Relaxed structures from a DFT study of interstitial Al in Zr4Al3 (P6/mmm)

They can include metastable forms and reference structures, such as a clean host or a free molecule. Learned potentials proposed many of the starting structures, and made any amorphous part.

A periodic cell (Al49Zr64), relaxed in r2SCAN:
113
Lattice="5.443 -9.4276 0 -5.443 -9.4276 0 0 0 -21.5278" pbc="T T T"
Zr 2.719 -4.721 -20.178
Zr -0.001 -0.01 -20.179
Zr -0.013 -9.444 -20.134
Zr -2.716 -4.719 -20.129
Zr 0.185 -3.046 -19.05
Zr -0.25 -15.865 -18.981
Zr -2.703 -10.997 -18.86
Zr 2.716 -10.949 -18.898
Zr 2.669 -7.895 -18.868
Zr 0.045 -6.324 -18.897
Zr 0.017 -12.613 -18.837
Zr -2.743 -7.836 -18.838
Al 1.641 -14.777 -17.598
Zr 5.393 -9.472 -17.56
Zr 2.666 -4.747 -17.559
Zr -1.67 -4.111 -17.626
Zr -0.024 -9.449 -17.54
Al -1.37 -11.796 -16.154
Al 1.399 -11.835 -16.192
Al -2.728 -9.443 -16.154
Al -1.377 -7.027 -16.191
Al 1.352 -2.37 -16.171
Al 2.689 -9.419 -16.121
Al 1.359 -7.115 -16.121
Al 4.033 -7.108 -16.127
Al 1.269 -16.651 -15.977
Al -0.17 -14.158 -15.978
Al 4.13 -11.594 -15.84
Al 0.195 -4.781 -15.842
Zr 2.697 -14.165 -14.914
Zr -0.007 -9.441 -14.733
Zr 5.439 -9.425 -14.675
Zr 2.729 -4.732 -14.675
Zr -0.008 -15.725 -13.418
Zr 0.008 -12.575 -13.44
Zr -2.719 -11.006 -13.443
Zr 2.688 -11.003 -13.403
Zr -2.714 -7.86 -13.439
Zr 2.714 -7.869 -13.409
Zr -0.013 -6.324 -13.403
Zr 0.003 -3.15 -13.389
Zr -0.007 -9.44 -12.157
Zr -2.724 -4.724 -12.197
Zr 2.723 -4.726 -12.116
Zr -0.003 -0.006 -12.115
Al 0.005 -14.151 -10.755
Al -1.363 -11.793 -10.754
Al 1.356 -11.801 -10.751
Al -2.723 -9.439 -10.754
Al -4.081 -7.075 -10.755
Al -1.37 -7.079 -10.751
Al 2.714 -9.439 -10.743
Al 1.355 -7.085 -10.743
Al 4.079 -7.081 -10.744
Al -0.011 -4.727 -10.745
Al -1.37 -2.373 -10.745
Al 1.359 -2.367 -10.748
Zr -0.006 -9.44 -9.357
Zr -2.729 -4.727 -9.359
Zr 2.717 -4.725 -9.349
Zr -0.004 -0.011 -9.349
Zr -0.002 -15.722 -8.073
Zr -0.003 -12.58 -8.075
Zr -2.724 -11.009 -8.074
Zr 2.716 -11.011 -8.073
Zr -2.724 -7.867 -8.075
Zr 2.715 -7.869 -8.07
Zr -0.006 -6.297 -8.073
Zr -0.006 -3.155 -8.071
Zr -0.004 -9.439 -6.79
Zr -2.726 -4.725 -6.795
Zr 2.718 -4.724 -6.79
Zr -0.004 -0.011 -6.79
Al -0.002 -14.152 -5.395
Al -1.363 -11.794 -5.395
Al 1.355 -11.796 -5.393
Al -2.724 -9.438 -5.395
Al 2.715 -9.44 -5.395
Al -4.085 -7.08 -5.395
Al -1.366 -7.082 -5.393
Al 1.354 -7.083 -5.395
Al 4.078 -7.082 -5.397
Al -0.005 -4.726 -5.399
Al -1.367 -2.368 -5.399
Al 1.358 -2.367 -5.397
Zr -0.007 -9.44 -3.995
Zr -2.723 -4.723 -3.996
Zr 2.719 -4.725 -4.007
Zr -0.004 -0.01 -4.007
Zr -0.002 -15.723 -2.726
Zr -0.003 -12.582 -2.709
Zr -2.722 -11.008 -2.723
Zr 2.711 -11.013 -2.723
Zr -2.726 -7.866 -2.709
Zr 2.711 -7.871 -2.72
Zr -0.01 -6.299 -2.722
Zr -0.003 -3.153 -2.736
Zr 2.687 -14.169 -1.409
Zr -0.011 -9.443 -1.422
Zr 2.713 -4.723 -1.449
Zr -0.005 -0.016 -1.449
Al -4.063 -11.782 -0.099
Al 2.707 -9.445 -0.051
Al 1.345 -7.087 -0.05
Al 4.05 -7.098 -0.093
Al -0.001 -4.726 -0.071
Al -1.365 -2.364 -0.071
Al 1.348 -16.505 -0.022
Al -0.006 -14.162 -0.022
Al -1.355 -11.797 -0.019
Al 1.356 -11.805 -0.016
Al -2.722 -9.429 -0.019
Al -1.374 -7.078 -0.016

A periodic cell (Al49Zr64), relaxed in r2SCAN:
113
Lattice="5.443 -9.4276 0 -5.443 -9.4276 0 0 0 -21.5278" pbc="T T T"
Zr -0.001 -9.418 -20.189
Zr -2.719 -4.711 -20.189
Zr 0.002 -18.848 -20.107
Zr -2.715 -14.132 -20.147
Zr -0.008 -15.713 -18.864
Zr -0.003 -12.566 -18.861
Zr -2.73 -10.998 -18.865
Zr 2.718 -10.995 -18.915
Zr -2.715 -7.847 -18.886
Zr 2.734 -7.82 -18.901
Zr 0.007 -6.275 -18.895
Zr 0.033 -3.142 -18.902
Zr -2.714 -14.132 -17.572
Zr -0.009 -9.413 -17.63
Zr -2.718 -4.72 -17.63
Zr -5.418 -9.408 -17.391
Al 2.524 -9.364 -16.463
Al -1.409 -2.551 -16.463
Al -2.552 -9.415 -16.327
Al -3.992 -6.922 -16.327
Al -1.353 -11.777 -16.15
Al -1.313 -7.037 -16.177
Al 1.361 -7.029 -16.183
Al 0.031 -4.726 -16.183
Al 0.005 -14.13 -16.15
Al 1.369 -11.774 -16.133
Al 4.098 -7.12 -16.113
Al 1.322 -2.311 -16.113
Zr -2.7 -14.123 -14.764
Zr 4.388 -10.031 -14.678
Zr 0.053 -9.397 -14.744
Al -4.362 -8.799 -14.706
Zr -2.674 -4.674 -14.744
Zr 0.019 -15.738 -13.466
Zr -2.74 -10.96 -13.467
Zr -0.021 -12.576 -13.443
Zr 2.673 -7.819 -13.407
Zr 0.051 -6.25 -13.436
Zr 0.002 -3.194 -13.406
Zr 2.535 -11.101 -13.254
Zr -2.474 -7.707 -13.322
Zr -2.71 -14.129 -12.17
Zr 5.435 -9.426 -12.175
Zr 2.72 -14.134 -12.125
Zr 0 -9.423 -12.125
Al -1.35 -16.495 -10.76
Al -0.001 -14.144 -10.757
Al -4.079 -11.767 -10.76
Al -1.369 -11.776 -10.757
Al -2.718 -9.411 -10.754
Al -4.071 -7.067 -10.754
Al 1.339 -11.791 -10.677
Al 2.721 -9.419 -10.705
Al 1.375 -7.058 -10.726
Al -1.33 -7.047 -10.683
Al 0.013 -4.699 -10.726
Al -1.359 -2.353 -10.705
Zr -2.712 -14.131 -9.355
Zr -5.411 -9.404 -9.367
Zr 2.725 -14.13 -9.327
Zr 0.006 -9.422 -9.327
Zr 0.002 -15.707 -8.067
Zr -0.001 -12.565 -8.054
Zr -2.721 -10.991 -8.067
Zr -2.721 -7.85 -8.05
Zr 2.729 -7.846 -8.054
Zr 0.009 -6.274 -8.056
Zr 0.008 -3.132 -8.054
Zr 2.723 -10.992 -8.04
Zr -0.001 -18.85 -6.78
Zr -2.717 -14.133 -6.781
Zr 0.001 -9.42 -6.77
Zr -2.719 -4.708 -6.769
Al -1.357 -16.49 -5.383
Al 1.362 -16.492 -5.381
Al 0.001 -14.135 -5.381
Al -4.079 -11.777 -5.383
Al -1.36 -11.778 -5.381
Al 1.362 -11.778 -5.379
Al -2.721 -9.421 -5.382
Al 2.725 -9.419 -5.377
Al -1.358 -7.063 -5.379
Al 1.366 -7.062 -5.381
Al 0.005 -4.705 -5.381
Al -1.357 -2.35 -5.377
Zr 0.003 -18.848 -3.981
Zr -2.719 -14.134 -3.986
Zr 2.724 -14.134 -3.987
Zr 0.002 -9.421 -3.987
Zr 0.002 -15.706 -2.701
Zr 0.002 -12.563 -2.702
Zr -2.72 -10.992 -2.701
Zr 2.726 -10.99 -2.705
Zr -2.72 -7.85 -2.703
Zr 2.726 -7.848 -2.704
Zr 0.006 -6.276 -2.706
Zr 0.005 -3.134 -2.704
Zr -2.716 -14.133 -1.42
Zr 2.725 -14.133 -1.427
Zr -5.436 -9.418 -1.417
Zr 0.004 -9.42 -1.427
Al -1.352 -16.493 -0.025
Al 1.358 -16.498 -0.021
Al 0.001 -14.134 -0.022
Al -4.079 -11.771 -0.025
Al -1.359 -11.779 -0.022
Al 1.362 -11.778 -0.028
Al -2.727 -9.421 -0.021
Al 2.732 -9.418 -0.032
Al -1.358 -7.064 -0.032
Al 1.366 -7.06 -0.034
Al 0.007 -4.706 -0.034
Al -1.352 -2.344 -0.032

A periodic cell (Al49Zr64), relaxed in r2SCAN:
113
Lattice="5.443 -9.4276 0 -5.443 -9.4276 0 0 0 -21.5278" pbc="T T T"
Al 0.062 -14.142 -21.492
Al 2.729 -9.451 -21.512
Al -0.047 -4.714 -21.492
Zr 2.729 -12.936 -20.058
Zr 0.014 -9.501 -20.124
Al -2.714 -5.975 -20.085
Zr 2.729 -4.753 -20.143
Zr 0.002 -0.073 -20.124
Zr 0.044 -15.728 -18.846
Zr -0.043 -12.558 -18.786
Zr -2.714 -11.072 -18.815
Zr 2.729 -7.848 -18.823
Zr -0.029 -6.3 -18.846
Zr 0.058 -3.131 -18.786
Zr -2.714 -8.157 -18.702
Zr 2.729 -10.797 -18.632
Zr -2.714 -4.72 -17.554
Zr 0.009 -9.441 -17.505
Zr 2.729 -4.741 -17.549
Zr 0.006 -0.014 -17.504
Al -1.347 -16.507 -16.136
Al 0.016 -14.164 -16.139
Al -1.352 -11.814 -16.105
Al 1.366 -11.8 -16.084
Al -2.714 -9.477 -16.063
Al 2.729 -9.417 -16.056
Al -4.067 -7.094 -16.134
Al -1.361 -7.094 -16.134
Al 1.362 -7.08 -16.136
Al 0 -4.737 -16.139
Al -1.35 -2.372 -16.084
Al 1.367 -2.387 -16.105
Zr 0.011 -9.448 -14.707
Zr -2.714 -4.765 -14.746
Zr 2.729 -4.739 -14.734
Zr 0.004 -0.02 -14.707
Zr 0.009 -15.729 -13.446
Zr 0.008 -12.594 -13.433
Zr -2.714 -11.023 -13.435
Zr 2.729 -11.015 -13.42
Zr -2.714 -7.871 -13.43
Zr 2.729 -7.869 -13.433
Zr 0.006 -6.301 -13.446
Zr 0.008 -3.166 -13.433
Zr -2.714 -4.727 -12.16
Zr 2.729 -4.734 -12.161
Zr 0.007 -9.444 -12.149
Zr 0.009 -0.016 -12.149
Al 0.007 -14.16 -10.763
Al -1.353 -11.804 -10.76
Al 1.368 -11.803 -10.757
Al -2.714 -9.445 -10.759
Al 2.729 -9.444 -10.758
Al -4.074 -7.086 -10.761
Al -1.353 -7.086 -10.761
Al 1.368 -7.086 -10.761
Al 4.09 -7.086 -10.761
Al 0.008 -4.732 -10.763
Al -1.352 -2.375 -10.757
Al 1.369 -2.377 -10.76
Zr 0.008 -9.444 -9.366
Zr -2.714 -4.731 -9.361
Zr 2.729 -4.731 -9.366
Zr 0.007 -0.017 -9.366
Zr 0.008 -15.729 -8.081
Zr 0.007 -12.589 -8.083
Zr -2.714 -11.02 -8.085
Zr 2.729 -11.018 -8.085
Zr -2.714 -7.872 -8.082
Zr 2.729 -7.872 -8.081
Zr 0.008 -6.301 -8.081
Zr 0.008 -3.162 -8.083
Zr 0.008 -9.445 -6.807
Zr -2.714 -4.736 -6.797
Zr 2.729 -4.734 -6.799
Zr 0.007 -0.018 -6.807
Al 0.012 -14.162 -5.405
Al -1.355 -11.805 -5.413
Al 1.37 -11.809 -5.411
Al -2.714 -9.444 -5.412
Al 2.729 -9.442 -5.407
Al -4.071 -7.08 -5.401
Al -1.356 -7.08 -5.401
Al 1.37 -7.086 -5.401
Al 4.088 -7.086 -5.401
Al 0.003 -4.734 -5.405
Al -1.355 -2.382 -5.411
Al 1.37 -2.378 -5.413
Zr -5.432 -9.442 -4.04
Zr 0.004 -9.442 -4.04
Zr -2.714 -4.73 -3.958
Zr 2.729 -4.735 -3.999
Zr -0.013 -12.61 -2.753
Zr 2.729 -11.009 -2.767
Zr 0.028 -3.182 -2.753
Zr 0.008 -15.717 -2.716
Zr -2.714 -11.021 -2.747
Zr -2.714 -7.878 -2.737
Zr 2.729 -7.867 -2.713
Zr 0.007 -6.289 -2.716
Zr -5.423 -9.438 -1.481
Zr -0.005 -9.438 -1.481
Zr 2.729 -4.736 -1.423
Zr -2.714 -4.755 -1.242
Al 1.219 -11.657 -0.315
Al -1.204 -2.229 -0.316
Al -4.153 -7.235 -0.178
Al -1.275 -7.235 -0.178
Al -4.044 -11.817 -0.035
Al -1.384 -11.817 -0.035
Al -2.714 -9.497 -0.028
Al 1.371 -7.092 -0.001
Al 4.087 -7.092 -0.001

A periodic cell (Al49Zr64), relaxed in r2SCAN:
113
Lattice="5.443 -9.4276 0 -5.443 -9.4276 0 0 0 -21.5278" pbc="T T T"
Zr -2.718 -14.131 -20.162
Zr -2.714 -4.704 -20.163
Zr -5.437 -9.427 -20.112
Zr 0.005 -9.405 -20.117
Zr 0.005 -15.416 -18.965
Zr 0.006 -3.347 -19.035
Zr 0.005 -12.501 -18.852
Zr -2.665 -11.015 -18.881
Zr 2.676 -11.015 -18.882
Zr -2.752 -7.845 -18.821
Zr 2.765 -7.845 -18.821
Zr 0.006 -6.298 -18.844
Al 0.006 -17.598 -17.582
Zr 0.004 -1.209 -17.609
Zr -2.721 -14.072 -17.543
Zr 2.734 -14.072 -17.543
Zr 0.006 -9.392 -17.524
Al -2.77 -9.431 -16.175
Al 2.782 -9.432 -16.175
Al 0.006 -4.695 -16.154
Al 0.006 -14.076 -16.111
Al -1.324 -11.756 -16.104
Al 1.336 -11.756 -16.104
Al -1.353 -7.053 -16.138
Al 1.364 -7.053 -16.138
Al -1.434 -16.339 -15.961
Al 1.445 -16.338 -15.961
Al -3.928 -11.917 -15.824
Al 3.939 -11.917 -15.823
Zr 0.006 -18.818 -14.898
Zr -2.703 -14.135 -14.658
Zr 2.715 -14.135 -14.658
Zr 0.006 -9.41 -14.716
Zr 0.006 -15.695 -13.402
Zr 0.006 -12.553 -13.392
Zr -2.695 -10.964 -13.386
Zr 2.707 -10.964 -13.386
Zr -2.716 -7.857 -13.423
Zr 2.728 -7.857 -13.423
Zr 0.006 -6.279 -13.426
Zr 0.006 -3.137 -13.372
Zr -5.437 -9.416 -12.181
Zr -2.712 -14.131 -12.099
Zr 2.723 -14.131 -12.099
Zr 0.006 -9.411 -12.14
Al -1.352 -16.493 -10.739
Al 0.006 -14.129 -10.727
Al -4.078 -11.764 -10.728
Al -1.353 -11.768 -10.726
Al 1.365 -11.768 -10.726
Al 4.09 -11.764 -10.728
Al -2.721 -9.411 -10.734
Al 2.732 -9.411 -10.734
Al -4.08 -7.066 -10.738
Al -1.354 -7.06 -10.738
Al 1.365 -7.06 -10.738
Al 0.006 -4.703 -10.732
Zr 0.006 -18.837 -9.342
Zr -2.716 -14.128 -9.332
Zr 2.728 -14.128 -9.332
Zr 0.006 -9.412 -9.34
Zr 0.006 -15.701 -8.057
Zr 0.006 -12.554 -8.054
Zr -2.716 -10.984 -8.056
Zr 2.727 -10.984 -8.056
Zr -2.716 -7.845 -8.058
Zr 2.727 -7.845 -8.058
Zr 0.006 -6.273 -8.058
Zr 0.006 -3.127 -8.055
Zr 0.006 -18.842 -6.778
Zr -2.716 -14.129 -6.773
Zr 2.728 -14.129 -6.773
Zr 0.006 -9.414 -6.773
Al -1.355 -16.487 -5.378
Al 0.006 -14.128 -5.38
Al -4.076 -11.77 -5.382
Al -1.355 -11.769 -5.379
Al 1.366 -11.769 -5.379
Al 4.087 -11.77 -5.382
Al -2.716 -9.413 -5.377
Al 2.727 -9.414 -5.376
Al -4.077 -7.06 -5.378
Al -1.355 -7.06 -5.378
Al 1.366 -7.06 -5.378
Al 0.006 -4.702 -5.381
Zr -2.715 -14.129 -3.99
Zr 2.726 -14.129 -3.99
Zr -5.437 -9.418 -3.979
Zr 0.006 -9.412 -3.979
Zr 0.006 -15.702 -2.709
Zr 0.006 -12.55 -2.704
Zr -2.716 -10.979 -2.706
Zr 2.727 -10.979 -2.706
Zr -2.717 -7.844 -2.693
Zr 2.729 -7.844 -2.693
Zr 0.006 -6.276 -2.706
Zr 0.006 -3.131 -2.72
Zr 0.005 -18.808 -1.393
Zr -2.719 -14.125 -1.433
Zr 0.005 -9.407 -1.405
Zr -2.712 -4.698 -1.433
Al 0.006 -14.096 -0.076
Al -4.074 -11.773 -0.055
Al 4.085 -11.774 -0.055
Al 0.006 -4.729 -0.083
Al -1.347 -16.48 -0.005
Al 1.359 -16.479 -0.005
Al -1.356 -11.759 -0.034
Al 1.367 -11.759 -0.034
Al -2.724 -9.409 0
Al 2.735 -9.409 0.001
Al -1.362 -7.066 -0.003
Al 1.373 -7.066 -0.003

A periodic cell (Al49Zr64), relaxed in r2SCAN:
113
Lattice="5.443 -9.4276 0 -5.443 -9.4276 0 0 0 -21.5278" pbc="T T T"
Zr -0.009 -9.443 -20.155
Zr 2.72 -4.729 -20.197
Zr -0.005 -0.009 -20.197
Zr -2.726 -4.727 -20.115
Zr -0.009 -15.728 -18.894
Zr 0.006 -12.578 -18.873
Zr -2.721 -11.009 -18.87
Zr 2.687 -11.006 -18.91
Zr -2.716 -7.863 -18.872
Zr 2.712 -7.872 -18.903
Zr -0.015 -6.328 -18.91
Zr 0.001 -3.152 -18.923
Zr -0.01 -9.443 -17.58
Zr 5.437 -9.427 -17.638
Zr 2.728 -4.735 -17.638
Zr 2.695 -14.167 -17.399
Al 4.128 -11.596 -16.472
Al 0.195 -4.784 -16.473
Al 1.267 -16.653 -16.334
Al -0.172 -14.161 -16.334
Al -1.371 -11.798 -16.158
Al -2.73 -9.445 -16.158
Al 2.688 -9.422 -16.191
Al 1.357 -7.119 -16.191
Al 4.031 -7.111 -16.185
Al 1.397 -11.837 -16.121
Al -1.379 -7.028 -16.121
Al 1.35 -2.373 -16.142
Zr -0.025 -9.453 -14.772
Zr 5.392 -9.474 -14.753
Zr 2.664 -4.75 -14.752
Al 1.639 -14.775 -14.714
Zr -1.667 -4.117 -14.686
Zr 0.014 -12.614 -13.475
Zr -2.704 -10.999 -13.451
Zr -2.743 -7.837 -13.475
Zr 2.716 -10.954 -13.415
Zr 2.668 -7.898 -13.444
Zr 0.045 -6.329 -13.414
Zr -0.25 -15.868 -13.331
Zr 0.183 -3.046 -13.261
Zr -0.014 -9.446 -12.178
Zr -2.716 -4.721 -12.183
Zr 2.719 -4.724 -12.133
Zr -0.002 -0.014 -12.134
Al 1.347 -16.508 -10.763
Al -0.006 -14.165 -10.762
Al -1.356 -11.8 -10.765
Al 1.355 -11.808 -10.768
Al -2.723 -9.431 -10.765
Al -1.375 -7.08 -10.768
Al -4.063 -11.784 -10.685
Al 2.706 -9.448 -10.734
Al 1.344 -7.09 -10.734
Al 4.049 -7.101 -10.692
Al -0.002 -4.729 -10.713
Al -1.365 -2.367 -10.713
Zr 2.687 -14.172 -9.376
Zr -0.012 -9.445 -9.363
Zr 2.712 -4.726 -9.335
Zr -0.006 -0.018 -9.335
Zr -0.003 -15.725 -8.059
Zr -0.004 -12.585 -8.075
Zr -2.723 -11.01 -8.062
Zr 2.711 -11.016 -8.062
Zr -2.727 -7.868 -8.075
Zr 2.71 -7.873 -8.064
Zr -0.011 -6.302 -8.062
Zr -0.004 -3.155 -8.049
Zr -0.008 -9.442 -6.789
Zr -2.724 -4.726 -6.789
Zr 2.718 -4.728 -6.778
Zr -0.005 -0.012 -6.778
Al -0.003 -14.154 -5.39
Al -1.364 -11.797 -5.39
Al 1.354 -11.798 -5.391
Al -2.725 -9.44 -5.39
Al 2.713 -9.442 -5.389
Al -4.086 -7.083 -5.39
Al -1.367 -7.085 -5.391
Al 1.353 -7.086 -5.389
Al 4.077 -7.084 -5.387
Al -0.006 -4.729 -5.386
Al -1.368 -2.37 -5.386
Al 1.356 -2.37 -5.387
Zr -0.006 -9.441 -3.995
Zr -2.727 -4.727 -3.99
Zr 2.716 -4.727 -3.995
Zr -0.005 -0.014 -3.995
Zr -0.004 -15.725 -2.711
Zr -0.005 -12.583 -2.71
Zr -2.726 -11.012 -2.71
Zr 2.714 -11.013 -2.712
Zr -2.726 -7.869 -2.709
Zr 2.713 -7.872 -2.714
Zr -0.007 -6.3 -2.712
Zr -0.008 -3.157 -2.713
Zr -0.008 -9.443 -1.428
Zr -2.731 -4.73 -1.426
Zr 2.715 -4.727 -1.435
Zr -0.006 -0.014 -1.435
Al 0.003 -14.154 -0.029
Al -1.365 -11.796 -0.03
Al 1.355 -11.804 -0.034
Al -2.725 -9.441 -0.03
Al 2.712 -9.441 -0.042
Al -4.082 -7.077 -0.029
Al -1.372 -7.082 -0.034
Al 1.353 -7.088 -0.042
Al 4.077 -7.084 -0.04
Al -0.013 -4.729 -0.04
Al -1.372 -2.376 -0.04
Al 1.357 -2.369 -0.036

A periodic cell (Al49Zr64), relaxed in r2SCAN:
113
Lattice="5.443 -9.4276 0 -5.443 -9.4276 0 0 0 -21.5278" pbc="T T T"
Zr -2.717 -14.135 -20.186
Zr 2.718 -14.135 -20.186
Zr 0.001 -9.423 -20.104
Zr 0.001 -0.001 -20.144
Zr 0.001 -15.714 -18.892
Zr 0.001 -12.571 -18.882
Zr -2.72 -10.982 -18.861
Zr 2.721 -10.982 -18.861
Zr -2.741 -7.875 -18.898
Zr 2.742 -7.875 -18.898
Zr 0.001 -6.274 -18.912
Zr 0.001 -3.132 -18.858
Zr -2.708 -14.131 -17.626
Zr 2.709 -14.131 -17.627
Zr 0.001 -0.001 -17.568
Zr 0.001 -9.449 -17.387
Al -1.509 -6.922 -16.46
Al 1.51 -6.922 -16.46
Al -1.439 -11.928 -16.323
Al 1.44 -11.928 -16.323
Al -1.33 -16.51 -16.18
Al 1.331 -16.51 -16.18
Al 0 -14.19 -16.174
Al -2.667 -9.407 -16.11
Al 2.667 -9.407 -16.11
Al 0 -4.716 -16.13
Al -1.358 -2.358 -16.147
Al 1.359 -2.358 -16.147
Zr 0.001 -0.019 -14.761
Al 0.001 -10.668 -14.703
Zr 0 -8.202 -14.675
Zr -2.715 -4.766 -14.741
Zr 2.716 -4.766 -14.741
Zr -2.684 -10.993 -13.463
Zr 2.685 -10.993 -13.463
Zr 0.001 -15.765 -13.433
Zr -2.772 -7.824 -13.403
Zr 2.773 -7.824 -13.403
Zr 0.001 -3.113 -13.44
Zr 0.001 -12.85 -13.319
Zr 0.001 -6.063 -13.25
Zr 0 -9.413 -12.171
Zr 0.001 -0.006 -12.167
Zr -2.723 -14.135 -12.122
Zr 2.724 -14.135 -12.122
Al -4.075 -11.773 -10.753
Al -1.353 -11.787 -10.751
Al 1.354 -11.787 -10.751
Al 4.076 -11.773 -10.753
Al -2.713 -9.43 -10.757
Al 2.714 -9.43 -10.757
Al 0 -14.171 -10.68
Al -4.081 -7.08 -10.723
Al -1.363 -7.065 -10.702
Al 1.364 -7.065 -10.702
Al 4.082 -7.08 -10.723
Al 0 -4.682 -10.674
Zr 0.001 -9.459 -9.364
Zr 0.001 -0.004 -9.351
Zr -2.717 -4.713 -9.324
Zr 2.719 -4.713 -9.324
Zr 0 -15.717 -8.053
Zr -2.719 -10.995 -8.064
Zr 2.72 -10.995 -8.064
Zr -2.721 -7.859 -8.051
Zr 2.722 -7.859 -8.051
Zr 0 -3.135 -8.05
Zr 0.001 -12.564 -8.047
Zr 0 -6.28 -8.037
Zr -2.72 -14.137 -6.766
Zr 2.721 -14.137 -6.766
Zr 0 -9.421 -6.777
Zr 0.001 0.001 -6.778
Al -1.36 -16.498 -5.378
Al 0 -14.138 -5.376
Al -4.082 -11.779 -5.378
Al -1.36 -11.779 -5.378
Al 1.361 -11.779 -5.378
Al 4.083 -11.779 -5.378
Al -2.721 -9.425 -5.38
Al 2.722 -9.425 -5.38
Al -4.082 -7.07 -5.378
Al -1.361 -7.069 -5.374
Al 1.362 -7.069 -5.374
Al 0 -4.709 -5.376
Zr 0.001 -18.852 -3.983
Zr -2.721 -14.138 -3.983
Zr 2.722 -14.138 -3.983
Zr 0 -9.424 -3.978
Zr 0.001 -15.713 -2.703
Zr 0.001 -12.565 -2.7
Zr -2.721 -10.994 -2.698
Zr 2.722 -10.994 -2.698
Zr -2.721 -7.855 -2.701
Zr 2.722 -7.855 -2.7
Zr 0.001 -6.284 -2.702
Zr 0.001 -3.138 -2.699
Zr -2.721 -14.138 -1.424
Zr 0.001 -9.429 -1.414
Zr -2.721 -4.711 -1.424
Zr 0.001 0 -1.416
Al -1.359 -16.498 -0.03
Al 0.001 -14.138 -0.029
Al -4.083 -11.779 -0.019
Al -1.357 -11.773 -0.018
Al 1.358 -11.773 -0.018
Al 4.084 -11.779 -0.019
Al -2.716 -9.428 -0.022
Al 2.717 -9.428 -0.022
Al -4.083 -7.071 -0.03
Al -1.358 -7.075 -0.029
Al 1.359 -7.075 -0.029
Al 0.001 -4.708 -0.025

A periodic cell (Al49Zr64), relaxed in r2SCAN:
113
Lattice="5.443 -9.4276 0 -5.443 -9.4276 0 0 0 -21.5278" pbc="T T T"
Zr 2.708 -14.151 -20.154
Zr -0.015 -9.435 -20.154
Zr 5.425 -9.438 -20.142
Zr 2.709 -4.721 -20.143
Zr -0.021 -15.725 -18.869
Zr -0.014 -12.578 -18.883
Zr -2.742 -11.011 -18.869
Zr 2.71 -11.005 -18.869
Zr -2.743 -7.869 -18.867
Zr 2.706 -7.863 -18.856
Zr -0.013 -6.293 -18.873
Zr -0.014 -3.152 -18.856
Zr 2.702 -14.149 -17.596
Zr -0.016 -9.441 -17.596
Zr 5.421 -9.44 -17.569
Zr 2.676 -4.74 -17.556
Al 1.334 -16.512 -16.197
Al -0.012 -14.152 -16.218
Al -1.376 -11.79 -16.218
Al 1.37 -11.779 -16.246
Al -2.747 -9.444 -16.197
Al 2.71 -9.427 -16.166
Al -1.404 -7.096 -16.24
Al 1.336 -7.076 -16.169
Al 4.058 -7.075 -16.163
Al -0.017 -4.732 -16.169
Al -1.366 -2.367 -16.166
Al 1.344 -2.376 -16.163
Zr 2.708 -14.147 -14.798
Zr -0.012 -9.436 -14.798
Zr 5.419 -9.441 -14.753
Zr 2.716 -4.717 -14.748
Zr 0.174 -12.47 -13.67
Zr -0.261 -6.436 -13.601
Zr 0.035 -15.751 -13.517
Zr 2.728 -10.995 -13.48
Zr -2.737 -10.949 -13.517
Zr -2.786 -7.893 -13.487
Zr 2.689 -7.832 -13.457
Zr 0.005 -3.182 -13.457
Zr 2.655 -14.173 -12.179
Zr -1.679 -13.539 -12.245
Zr -0.061 -9.47 -12.179
Zr 5.408 -9.448 -12.159
Al 1.629 -5.345 -12.218
Al 1.34 -11.796 -10.79
Al 4.062 -11.794 -10.773
Al 2.703 -9.441 -10.773
Al 4.054 -7.024 -10.81
Al 1.387 -2.404 -10.81
Al -2.765 -9.418 -10.74
Al -4.096 -7.114 -10.74
Al -1.422 -7.106 -10.746
Al 1.257 -7.221 -10.597
Al -0.182 -4.728 -10.597
Al 0.185 -14.207 -10.46
Al -1.325 -11.592 -10.46
Zr 2.685 -4.735 -9.533
Zr 5.424 -9.439 -9.352
Zr -0.016 -9.422 -9.293
Zr -2.725 -4.73 -9.293
Zr 2.712 -11.004 -8.062
Zr 2.717 -7.858 -8.059
Zr -0.004 -3.145 -8.059
Zr -0.025 -15.75 -8.021
Zr -0.009 -12.575 -8.008
Zr -2.766 -11.001 -8.021
Zr -2.741 -7.867 -8.028
Zr -0.019 -6.296 -8.038
Zr 5.424 -9.438 -6.776
Zr 2.707 -4.722 -6.816
Zr 2.711 -14.152 -6.734
Zr -0.015 -9.432 -6.734
Al 1.343 -16.51 -5.362
Al -0.023 -14.152 -5.364
Al -1.382 -11.799 -5.364
Al 1.348 -11.792 -5.367
Al 4.068 -11.791 -5.373
Al -2.741 -9.437 -5.362
Al 2.709 -9.437 -5.373
Al -1.376 -7.079 -5.363
Al 1.351 -7.073 -5.374
Al 4.062 -7.077 -5.37
Al -0.007 -4.721 -5.374
Al 1.345 -2.372 -5.37
Zr 2.706 -14.15 -3.968
Zr -0.016 -9.437 -3.968
Zr 5.425 -9.438 -3.976
Zr 2.702 -4.725 -3.978
Zr -0.017 -15.723 -2.692
Zr -0.017 -12.58 -2.69
Zr -2.739 -11.008 -2.692
Zr 2.707 -11.007 -2.694
Zr -2.74 -7.867 -2.689
Zr 2.707 -7.864 -2.694
Zr -0.014 -6.293 -2.692
Zr -0.014 -3.151 -2.694
Zr 2.706 -14.15 -1.409
Zr -0.015 -9.436 -1.409
Zr 5.428 -9.436 -1.409
Zr 2.706 -4.723 -1.414
Al 1.343 -16.509 -0.014
Al -0.016 -14.152 -0.018
Al -1.378 -11.793 -0.018
Al 1.347 -11.793 -0.016
Al 4.069 -11.792 -0.014
Al -2.739 -9.437 -0.014
Al 2.708 -9.435 -0.014
Al -1.376 -7.079 -0.016
Al 1.347 -7.078 -0.014
Al 4.066 -7.08 -0.012
Al -0.013 -4.722 -0.014
Al 1.344 -2.366 -0.012
